Relaxed structures from a DFT study of interstitial H near the interface of amorphous HfO2 on amorphous In3GaZn2O8

They can include metastable forms and reference structures, such as a clean host or a free molecule. Learned potentials proposed many of the starting structures, and made any amorphous part.

A periodic cell (Ga10HHf40In30O160Zn20, charge +1), relaxed in r2SCAN:
261
Lattice="11 0 0 0 11 0 0 0 26.6804" pbc="T T T"
O 4.343 5.72 0.311
In 1.727 9.242 0.293
O 5.082 10.98 0.496
O 3.479 8.243 0.71
Ga 0.836 4.073 0.754
O 10.498 5.37 0.903
In 9.616 1.816 0.967
Zn 5.077 1.849 1.083
O 0.397 7.771 1.142
O 7.008 5.262 1.411
Zn 6.899 7.349 1.416
O 7.411 9.656 1.481
O 8.844 7.32 1.579
In 9.605 9.362 1.81
O 0.573 2.602 1.912
O 0.698 10.199 1.914
In 1.861 0.946 2.049
O 1.938 5.04 1.985
In 4.868 9.488 1.96
In 3.662 6.483 2.099
Zn 7.224 0.39 2.342
In 8.88 5.248 2.346
O 3.571 2.142 2.415
Ga 0.739 6.445 2.424
O 9.234 0.384 2.483
O 6.427 2.248 2.511
Zn 5.93 4.095 2.463
O 5.388 7.585 2.747
O 9.138 3.182 2.762
O 3.13 10.389 2.93
Zn 3.035 3.78 3.306
O 2.129 7.328 3.292
O 4.602 5.004 3.461
O 5.777 10.68 3.554
O 10.506 5.902 3.669
In 1.539 9.23 3.72
Zn 4.249 0.842 3.832
O 10.261 9.068 3.894
Zn 7.75 2.436 3.98
In 10.988 3.383 3.989
O 0.698 1.26 4.241
O 7.882 5.61 4.235
In 9.945 0.112 4.521
In 5.763 6.572 4.663
In 9.234 7.359 4.686
O 1.855 3.927 4.793
O 8.002 0.681 4.94
O 7.278 8.087 4.867
In 6.637 9.93 5.342
O 3.494 1.342 5.476
O 9.779 3.644 5.638
O 7.039 3.093 5.68
O 3.835 6.909 5.675
O 1.849 9.285 5.768
Ga 8.073 4.648 5.861
In 1.538 1.181 6.224
In 2.603 5.263 6.216
O 4.742 9.708 6.342
O 6.309 5.51 6.366
O 10.667 0.05 6.513
Ga 3.357 8.462 6.535
O 9.89 7.949 6.558
Ga 4.249 0.415 6.897
Zn 5.486 3.591 6.876
In 7.621 1.431 6.963
Zn 0.317 9.176 6.98
O 7.467 10.357 7.213
O 5.558 1.573 7.412
O 8.819 5.325 7.44
O 3.81 4.233 7.503
O 1.002 5.544 7.458
In 10.57 3.987 7.664
O 2.722 0.314 7.891
O 0.848 2.271 7.916
Ga 9.139 7.062 7.944
O 9.071 2.333 8.084
Zn 6.354 6.073 8.173
O 2.847 8.096 8.274
In 10.311 0.587 8.557
O 6.326 4.09 8.799
O 7.529 7.564 8.751
O 0.492 9.77 8.857
Zn 1.463 6.729 8.962
In 7.021 9.686 9.102
Zn 2.131 1.952 9.346
O 10.413 7.031 9.285
Zn 5.407 1.319 9.42
In 2.63 9.812 9.513
In 4.305 4.473 9.556
O 4.962 10.385 9.597
O 7.276 1.204 9.702
O 9.05 10.036 9.732
In 8.007 3.363 9.75
O 10.037 4.252 9.794
O 5.265 6.442 9.82
O 3.981 2.454 9.885
O 2.64 5.658 10.23
Ga 10.509 8.806 10.252
O 10.429 1.212 10.512
O 2.312 0.467 10.733
O 1.345 8.033 10.704
Ga 9.794 5.916 10.777
In 7.001 7.073 10.999
In 3.746 7.222 11.081
In 8.528 0.572 11.246
O 1.649 2.975 11.189
O 7.996 5.268 11.164
O 6.643 9.106 11.18
O 9.161 7.668 11.33
In 10.601 3.044 11.578
O 3.542 9.172 11.622
Ga 5.145 10.144 11.563
Zn 0.761 0.395 11.835
O 8.49 2.7 11.768
In 3.554 1.935 11.927
O 4.053 4.09 12.091
In 2.028 4.807 12.104
O 10.803 9.703 12.072
O 5.431 0.906 12.234
O 10.866 5.254 12.177
O 5.38 6.783 12.535
In 1.348 8.367 12.783
Zn 8.04 4.223 12.894
O 8.073 10.72 13.049
O 10.817 1.517 13.147
In 9.127 8.81 13.093
O 2.572 6.606 13.203
Ga 4.979 5.123 13.258
O 2.605 1.013 13.569
O 5.211 9.88 13.696
O 6.393 4.117 13.806
O 10.71 7.525 13.876
O 1.226 3.946 13.959
Zn 5.862 8.065 13.973
O 7.716 7.724 14.069
Hf 6.361 0.449 14.207
Zn 3.377 10.388 14.325
O 9.189 4.626 14.404
Hf 10.975 5.61 14.363
Zn 9.773 0.728 14.658
Hf 1.174 2.049 14.677
O 2.234 8.796 14.683
O 4.316 5.319 15.003
O 5.193 1.953 15.106
Hf 3.14 7.015 15.343
O 8.077 0.472 15.395
O 0.476 10.965 15.389
O 10.413 2.45 15.65
Zn 8.286 6.731 15.552
O 4.903 7.997 15.676
Hf 5.799 3.917 15.769
O 1.49 5.934 15.829
O 2.463 2.382 16.217
O 5.875 10.802 16.198
O 9.995 5.976 16.255
O 3.12 10.733 16.29
O 7.469 2.831 16.392
Hf 9.241 3.884 16.405
O 6.958 5.463 16.383
Hf 1.369 9.758 16.66
Hf 4.335 1.216 16.854
O 7.648 7.967 17.048
Hf 5.829 8.967 17.189
Hf 7.779 0.938 17.311
O 2.511 7.86 17.29
O 4.62 3.453 17.357
O 10.803 8.307 17.38
O 0.158 4.141 17.564
Hf 0.633 6.426 17.626
O 9.482 10.705 17.652
Hf 2.055 3.354 17.881
O 9.252 2.098 18.235
O 8.639 4.656 18.229
O 5.94 1.315 18.329
Hf 7.08 6.049 18.336
Hf 9.046 8.832 18.333
O 5.322 7.435 18.436
O 4.503 9.957 18.515
O 7.232 10.058 18.538
O 1.296 10.702 18.484
O 3.354 1.903 18.682
O 2.201 5.226 18.71
O 0.894 2.179 19.097
Hf 10.495 0.577 19.204
Hf 3.624 8.227 19.342
Hf 5.228 3.042 19.437
Hf 10.072 3.671 19.378
O 5.989 4.856 19.358
O 10.723 5.857 19.524
O 8.374 7.189 19.481
O 1.494 7.801 19.741
O 10.01 9.509 20
Hf 5.914 10.758 20.044
Hf 2.483 0.718 20.106
O 6.825 2.481 20.502
Hf 1.599 5.934 20.599
O 3.644 6.655 20.646
O 4.494 1.084 20.742
O 9.841 1.954 20.691
O 8.844 4.464 20.779
O 2.716 9.76 20.751
O 5.091 9.095 20.905
O 0.613 0.189 21.029
O 0.667 3.975 21.026
H 1.509 3.465 21.087
O 4.223 3.719 21.109
Hf 9.31 6.355 21.131
Hf 0.694 9.104 21.217
O 7.335 10.693 21.408
O 2.205 1.986 21.738
O 0.107 6.993 21.874
Hf 7.522 3.479 21.997
O 8.039 7.605 22.091
Hf 0.153 1.94 22.233
Hf 4.416 5.517 22.2
O 6.43 5.19 22.358
O 2.279 5.663 22.503
Hf 4.135 2.173 22.649
Hf 3.909 9.149 22.585
Hf 8.197 9.519 22.668
O 1.967 8.564 22.822
O 10.218 9.403 22.814
O 4.16 0.057 23.11
O 8.871 5.346 23.087
O 6.201 2.357 23.229
O 8.985 2.541 23.239
O 4.808 7.368 23.255
O 4.051 4.071 23.605
O 0.594 0.61 23.763
O 0.465 3.206 23.82
Hf 7.276 6.574 23.807
Hf 1.363 6.861 23.83
O 7.271 8.637 24.267
O 8.614 10.9 24.257
Hf 9.759 4.186 24.538
O 3.213 1.857 24.562
Hf 7.529 1.675 24.664
O 3.77 9.196 24.841
Hf 10.477 10.191 24.753
O 6.129 0.182 24.904
O 10.949 5.882 24.903
O 5.768 5.782 24.986
O 2.814 6.289 25.036
Hf 4.122 0.12 25.257
Hf 1.189 1.87 25.316
O 0.585 8.47 25.258
O 8.036 3.511 25.405
O 8.414 6.262 25.492
Hf 3.865 4.29 25.588
Hf 4.496 7.37 25.582
Hf 7.259 9.889 26.094
O 10.838 0.536 26.221
O 10.595 3.098 26.2
O 9.273 9.128 26.231
O 5.296 3.119 26.34
O 2.166 3.5 26.288
Zn 6.763 4.653 26.29
Hf 10.035 7.082 26.367
O 2.384 0.303 26.501
O 7.93 0.969 26.618
O 6.046 8.268 26.562

A periodic cell (Ga10HHf40In30O160Zn20, net moment 1 μB), relaxed in r2SCAN:
261
Lattice="11 0 0 0 11 0 0 0 26.6804" pbc="T T T"
O 4.296 5.7 0.298
In 1.713 9.243 0.294
O 5.037 10.978 0.539
Ga 0.832 4.066 0.738
O 3.474 8.236 0.723
O 10.48 5.357 0.871
In 9.613 1.817 0.967
Zn 5.038 1.867 1.085
O 0.415 7.736 1.106
O 6.968 5.285 1.422
Zn 6.9 7.39 1.431
O 7.405 9.619 1.465
O 8.852 7.318 1.556
In 9.618 9.36 1.814
O 0.548 2.6 1.89
O 0.703 10.168 1.928
O 1.923 5.014 2
In 4.83 9.49 2.011
In 1.82 0.939 2.123
In 3.66 6.453 2.11
Zn 7.221 0.371 2.308
In 8.863 5.246 2.318
O 3.541 2.145 2.411
Ga 0.737 6.438 2.414
O 9.23 0.372 2.481
O 6.389 2.229 2.518
Zn 5.941 4.09 2.503
O 9.108 3.179 2.744
O 5.376 7.579 2.749
O 3.12 10.389 2.994
Zn 3.016 3.764 3.345
O 2.13 7.307 3.296
O 4.583 4.992 3.481
O 5.797 10.672 3.56
O 10.508 5.864 3.653
Zn 4.296 0.877 3.808
In 1.558 9.201 3.794
O 10.28 9.048 3.901
Zn 7.745 2.396 3.966
In 10.958 3.424 3.971
O 0.702 1.284 4.214
O 7.877 5.606 4.215
In 9.971 0.101 4.532
In 5.761 6.567 4.671
In 9.24 7.347 4.696
O 1.843 3.848 4.863
O 7.275 8.07 4.889
O 8.025 0.667 4.95
O 3.533 1.391 5.447
In 6.657 9.924 5.36
O 9.774 3.663 5.65
O 7.039 3.073 5.661
O 3.867 6.883 5.75
Ga 8.067 4.638 5.84
O 1.881 9.147 5.852
In 1.56 1.38 6.192
In 2.609 5.243 6.238
O 6.302 5.465 6.351
O 4.752 9.71 6.375
O 10.743 0.104 6.519
O 9.88 8.001 6.559
Ga 3.414 8.426 6.632
Ga 4.252 0.436 6.859
Zn 5.479 3.568 6.854
In 7.638 1.435 6.96
Zn 0.318 9.216 6.987
O 7.494 10.361 7.228
O 5.572 1.562 7.42
O 8.794 5.37 7.421
O 0.989 5.587 7.445
O 3.798 4.176 7.515
In 10.541 4.032 7.674
O 2.714 0.401 7.84
O 0.853 2.353 7.935
Ga 9.12 7.113 7.934
O 9.074 2.34 8.1
Zn 6.447 6.035 8.148
O 2.989 8.101 8.451
In 10.347 0.61 8.561
O 6.355 4.053 8.787
O 7.523 7.594 8.757
O 0.538 9.768 8.884
Zn 1.385 6.701 8.987
In 7.043 9.721 9.122
O 10.378 7.047 9.281
Zn 5.414 1.319 9.419
Zn 2.113 2.073 9.383
In 2.648 9.981 9.448
In 4.35 4.452 9.553
O 4.915 10.397 9.611
O 7.28 1.161 9.725
O 9.09 10.044 9.744
In 8.02 3.35 9.771
O 10.033 4.276 9.804
O 5.328 6.399 9.755
O 3.998 2.453 9.91
O 2.673 5.648 10.18
Ga 10.526 8.803 10.276
O 10.452 1.245 10.517
In 3.731 7.396 10.613
O 2.302 0.539 10.747
O 1.29 7.903 10.745
Ga 9.784 5.939 10.79
In 6.983 7.085 11.028
O 1.654 3.031 11.189
O 7.989 5.283 11.171
O 6.596 9.112 11.156
In 8.567 0.578 11.259
O 9.149 7.686 11.344
In 10.616 3.076 11.613
O 3.476 9.164 11.609
Ga 5.099 10.141 11.581
O 8.502 2.708 11.783
Zn 0.761 0.4 11.853
In 3.561 1.964 11.955
O 4.044 4.101 12.095
In 2.047 4.875 12.072
O 10.837 9.699 12.076
O 5.421 0.903 12.241
O 10.869 5.276 12.179
O 5.261 6.838 12.462
In 1.387 8.356 12.791
Zn 8.104 4.264 12.905
O 8.067 10.698 13.035
In 9.138 8.808 13.115
O 10.805 1.518 13.159
Ga 4.989 5.176 13.204
O 2.262 6.496 13.451
O 2.604 1.008 13.578
O 6.417 4.176 13.743
O 5.188 9.866 13.676
O 1.222 3.919 13.941
O 10.697 7.581 13.932
Zn 5.816 8.036 13.946
O 7.68 7.699 14.03
Hf 6.365 0.422 14.189
Zn 3.374 10.384 14.347
O 9.265 4.658 14.401
Hf 0.084 5.665 14.378
Zn 9.78 0.731 14.684
Hf 1.178 2.06 14.676
O 2.252 8.788 14.722
O 5.224 1.959 15.048
O 4.346 5.333 14.97
O 8.08 0.434 15.391
Hf 3.122 6.969 15.38
O 0.474 10.953 15.386
Zn 8.322 6.744 15.52
O 10.428 2.434 15.688
Hf 5.855 3.931 15.7
O 4.887 7.993 15.671
O 1.533 5.84 15.959
O 2.474 2.417 16.214
O 5.846 10.796 16.176
O 7.514 2.83 16.339
O 6.984 5.475 16.35
O 10.036 6.007 16.261
O 3.113 10.767 16.303
Hf 9.274 3.918 16.392
Hf 1.368 9.758 16.649
Hf 4.349 1.26 16.801
O 7.642 7.968 17.031
Hf 5.808 8.958 17.179
Hf 7.798 0.943 17.301
O 4.713 3.42 17.291
O 2.512 7.846 17.33
O 10.806 8.328 17.384
O 0.109 4.125 17.611
Hf 0.631 6.457 17.688
O 9.489 10.708 17.652
Hf 1.982 3.349 17.886
O 8.617 4.662 18.201
O 5.957 1.313 18.308
O 9.212 2.079 18.296
Hf 7.082 6.04 18.316
Hf 9.035 8.837 18.321
O 5.304 7.415 18.421
O 4.488 9.921 18.539
O 7.225 10.055 18.515
O 1.301 10.685 18.479
O 3.368 1.942 18.667
O 2.185 5.184 18.757
O 0.889 2.145 19.108
Hf 10.479 0.578 19.235
O 5.948 4.849 19.308
Hf 3.588 8.162 19.33
Hf 5.248 3.025 19.351
Hf 10.033 3.683 19.43
O 10.664 5.881 19.515
O 8.346 7.208 19.477
O 1.459 7.733 19.741
Hf 2.508 0.669 20.042
O 10.005 9.52 19.997
Hf 5.91 10.714 20.035
O 6.74 2.528 20.56
Hf 1.507 5.807 20.644
O 4.517 1.057 20.733
O 9.83 1.95 20.73
O 8.696 4.507 20.719
O 3.62 6.653 20.704
O 2.728 9.712 20.725
O 5.115 9.075 20.936
O 0.672 0.208 21.009
H 3.131 3.399 21.036
O 4.038 3.778 20.975
O 0.495 3.996 21.031
Hf 9.276 6.353 21.129
Hf 0.697 9.093 21.187
O 7.35 10.698 21.38
O 2.337 1.995 21.674
O 0.075 6.986 21.891
Hf 7.507 3.518 22.036
Hf 0.328 2.15 22.088
O 8.019 7.608 22.09
O 6.34 5.184 22.339
Hf 4.358 5.622 22.309
O 2.228 5.626 22.529
Hf 3.898 9.137 22.57
Hf 8.21 9.534 22.649
Hf 4.203 2.048 22.714
O 1.957 8.558 22.805
O 10.224 9.408 22.781
O 4.191 0.017 23.134
O 8.792 5.321 23.076
O 6.188 2.348 23.264
O 8.903 2.594 23.302
O 4.82 7.393 23.273
O 4.027 4.008 23.543
O 0.627 0.662 23.726
O 0.443 3.24 23.813
Hf 7.243 6.59 23.809
Hf 1.318 6.875 23.825
O 7.281 8.647 24.245
O 8.616 10.908 24.247
O 3.251 1.82 24.574
Hf 9.724 4.175 24.554
Hf 7.526 1.683 24.706
Hf 10.51 10.232 24.692
O 6.123 0.171 24.936
O 10.904 5.898 24.88
O 3.735 9.173 24.855
O 5.716 5.752 24.959
O 2.817 6.277 24.975
O 0.588 8.485 25.233
Hf 4.113 0.076 25.319
Hf 1.171 1.861 25.295
O 8.031 3.502 25.499
Hf 3.861 4.267 25.543
O 8.377 6.272 25.479
Hf 4.462 7.364 25.63
Hf 7.29 9.864 26.075
O 10.831 0.538 26.198
O 10.591 3.084 26.178
O 9.291 9.132 26.206
O 5.286 3.107 26.317
O 2.156 3.513 26.251
Zn 6.73 4.667 26.306
Hf 10.018 7.095 26.353
O 2.365 0.294 26.5
O 6.066 8.237 26.51
O 7.93 0.938 26.638

A periodic cell (Ga10HHf40In30O160Zn20, net moment 1 μB), relaxed in r2SCAN:
261
Lattice="11 0 0 0 11 0 0 0 26.6804" pbc="T T T"
O 4.338 5.753 0.321
In 1.719 9.256 0.264
O 5.059 0.019 0.521
Ga 0.836 4.087 0.742
O 3.473 8.268 0.723
O 10.503 5.394 0.906
In 9.623 1.839 0.953
Zn 5.061 1.887 1.087
O 0.404 7.784 1.123
O 7.001 5.306 1.42
Zn 6.902 7.396 1.422
O 7.411 9.66 1.474
O 8.85 7.344 1.578
In 9.607 9.391 1.793
O 0.579 2.617 1.912
O 0.693 10.215 1.901
In 1.872 0.957 1.996
O 1.94 5.057 1.977
In 4.859 9.513 1.963
In 3.655 6.509 2.11
Zn 7.215 0.423 2.277
In 8.879 5.264 2.337
O 3.565 2.162 2.42
Ga 0.729 6.456 2.406
O 9.228 0.408 2.477
O 6.425 2.279 2.507
Zn 5.929 4.123 2.456
O 9.137 3.199 2.757
O 5.382 7.613 2.755
O 3.122 10.412 2.934
Zn 3.025 3.803 3.293
O 2.111 7.343 3.292
O 4.598 5.023 3.461
O 5.779 10.715 3.538
O 10.501 5.921 3.662
In 1.527 9.251 3.703
Zn 4.237 0.861 3.833
O 10.255 9.086 3.885
Zn 7.746 2.438 3.971
In 10.989 3.385 3.983
O 7.88 5.619 4.234
O 0.687 1.272 4.253
In 9.938 0.126 4.514
In 5.763 6.582 4.662
In 9.231 7.373 4.67
O 1.851 3.95 4.783
O 7.999 0.693 4.942
O 7.276 8.099 4.862
In 6.632 9.947 5.319
O 3.488 1.348 5.485
O 9.78 3.649 5.634
O 7.038 3.097 5.678
O 3.829 6.915 5.665
O 1.84 9.305 5.755
Ga 8.075 4.651 5.855
In 1.531 1.156 6.227
In 2.602 5.268 6.215
O 4.735 9.712 6.322
O 6.308 5.515 6.363
O 10.652 0.04 6.513
Ga 3.347 8.471 6.519
O 9.89 7.937 6.55
Ga 4.247 0.414 6.9
Zn 5.487 3.59 6.871
In 7.618 1.429 6.963
Zn 0.312 9.17 6.976
O 7.454 10.353 7.201
O 5.555 1.573 7.411
O 8.814 5.312 7.443
O 3.815 4.239 7.499
O 1.001 5.534 7.46
In 10.569 3.976 7.663
O 2.72 0.298 7.893
O 0.847 2.257 7.915
Ga 9.136 7.051 7.936
O 9.073 2.325 8.079
Zn 6.347 6.062 8.174
O 2.831 8.091 8.252
In 10.307 0.577 8.56
O 7.526 7.553 8.742
O 6.326 4.079 8.798
O 0.488 9.76 8.853
Zn 1.464 6.72 8.964
In 7.017 9.67 9.089
O 10.406 7.016 9.278
Zn 5.409 1.309 9.423
Zn 2.122 1.936 9.353
In 2.63 9.791 9.515
In 4.303 4.459 9.556
O 4.967 10.376 9.582
O 7.28 1.197 9.695
O 9.045 10.023 9.722
In 8.009 3.352 9.751
O 10.038 4.234 9.794
O 5.263 6.427 9.823
O 3.978 2.439 9.882
O 2.638 5.643 10.225
Ga 10.504 8.793 10.247
O 10.425 1.197 10.517
O 2.307 0.449 10.737
O 1.331 8.017 10.693
Ga 9.793 5.899 10.771
In 7.002 7.056 10.999
In 3.749 7.188 11.112
In 8.522 0.554 11.245
O 1.646 2.958 11.18
O 7.997 5.249 11.163
O 6.644 9.089 11.164
O 9.157 7.652 11.324
In 10.599 3.025 11.596
O 3.541 9.155 11.583
Ga 5.146 10.125 11.557
Zn 0.76 0.383 11.849
O 8.485 2.681 11.767
In 3.555 1.918 11.929
O 4.058 4.074 12.084
In 2.027 4.783 12.103
O 10.797 9.688 12.066
O 5.433 0.89 12.219
O 10.864 5.235 12.168
O 5.395 6.761 12.538
In 1.336 8.339 12.773
Zn 8.035 4.2 12.9
O 8.071 10.693 13.043
In 9.126 8.789 13.094
O 10.826 1.508 13.156
O 2.601 6.593 13.158
Ga 4.973 5.106 13.266
O 2.615 1.007 13.579
O 5.206 9.853 13.662
O 6.391 4.11 13.815
O 10.703 7.498 13.859
O 1.224 3.925 13.954
Zn 5.869 8.048 13.978
O 7.72 7.694 14.068
Hf 6.361 0.422 14.208
Zn 3.373 10.36 14.31
O 9.192 4.573 14.404
Hf 10.961 5.581 14.359
O 2.238 8.768 14.65
Zn 9.782 0.713 14.661
Hf 1.191 2.036 14.718
O 4.299 5.296 15.002
O 5.209 1.935 15.084
Hf 3.135 7.005 15.34
O 8.078 0.466 15.391
O 0.48 10.941 15.377
Zn 8.273 6.701 15.563
O 10.427 2.418 15.664
O 4.904 7.975 15.668
Hf 5.8 3.901 15.78
O 1.47 5.948 15.791
O 9.988 5.938 16.242
O 5.859 10.748 16.163
O 2.446 2.395 16.262
O 3.11 10.704 16.266
O 7.475 2.825 16.398
Hf 9.267 3.854 16.43
O 6.922 5.464 16.386
Hf 1.355 9.734 16.673
Hf 4.331 1.173 16.821
O 7.655 7.945 17.046
Hf 5.826 8.929 17.195
Hf 7.806 0.93 17.316
O 2.508 7.86 17.27
O 4.604 3.413 17.355
O 10.794 8.298 17.368
O 0.184 4.113 17.605
Hf 0.628 6.405 17.62
O 9.489 10.697 17.663
Hf 2.12 3.348 17.985
O 9.264 2.097 18.238
O 8.647 4.666 18.21
O 5.965 1.28 18.3
Hf 7.08 6.019 18.348
Hf 9.048 8.818 18.338
O 5.312 7.381 18.425
O 4.507 9.892 18.52
O 7.233 10.033 18.521
O 1.286 10.659 18.479
O 3.386 1.736 18.604
O 2.165 5.322 18.635
O 0.941 2.139 19.144
Hf 10.503 0.579 19.224
O 5.985 4.782 19.309
Hf 3.606 8.149 19.35
Hf 5.243 2.968 19.405
Hf 10.073 3.696 19.423
O 10.681 5.899 19.503
O 8.341 7.202 19.495
O 1.503 7.756 19.768
O 10.013 9.499 20.004
Hf 5.911 10.704 20.031
Hf 2.51 0.675 20.087
H 3.211 3.722 20.056
O 6.822 2.452 20.513
Hf 1.536 5.804 20.614
O 4.532 1.062 20.725
O 9.84 1.96 20.699
O 8.725 4.512 20.728
O 3.647 6.576 20.652
O 2.735 9.725 20.744
O 5.097 9.051 20.918
O 0.642 0.196 21.012
O 0.501 4.013 21.026
Hf 9.303 6.359 21.131
O 4.298 3.711 21.153
Hf 0.708 9.092 21.194
O 7.338 10.674 21.386
O 2.316 1.936 21.724
O 0.106 6.991 21.885
Hf 7.496 3.499 21.99
Hf 0.331 2.159 22.072
O 8.038 7.622 22.096
Hf 4.392 5.567 22.268
O 6.402 5.215 22.372
O 2.259 5.651 22.523
Hf 3.905 9.162 22.582
Hf 4.156 2.144 22.671
Hf 8.213 9.537 22.662
O 1.967 8.578 22.827
O 10.226 9.407 22.802
O 4.202 0.048 23.122
O 8.855 5.37 23.083
O 6.192 2.373 23.258
O 8.9 2.618 23.276
O 4.802 7.395 23.273
O 4.035 4.061 23.619
O 0.611 0.679 23.727
O 0.441 3.257 23.81
Hf 7.272 6.596 23.801
Hf 1.342 6.877 23.814
O 7.278 8.657 24.263
O 8.618 10.927 24.254
Hf 9.73 4.206 24.538
O 3.222 1.845 24.57
Hf 7.528 1.712 24.678
Hf 10.511 10.255 24.691
O 6.134 0.196 24.927
O 10.931 5.913 24.902
O 3.742 9.21 24.862
O 5.752 5.802 24.985
O 2.81 6.309 25.029
O 0.584 8.506 25.24
Hf 4.127 0.125 25.277
Hf 1.174 1.898 25.271
O 8.05 3.515 25.493
O 8.401 6.275 25.495
Hf 3.861 4.319 25.592
Hf 4.482 7.393 25.598
Hf 7.287 9.898 26.075
O 10.843 0.573 26.203
O 10.603 3.127 26.196
O 9.291 9.155 26.219
O 2.17 3.518 26.28
Zn 6.761 4.697 26.295
O 5.295 3.157 26.354
Hf 10.032 7.116 26.354
O 2.381 0.317 26.514
O 7.931 0.967 26.64
O 6.045 8.296 26.553
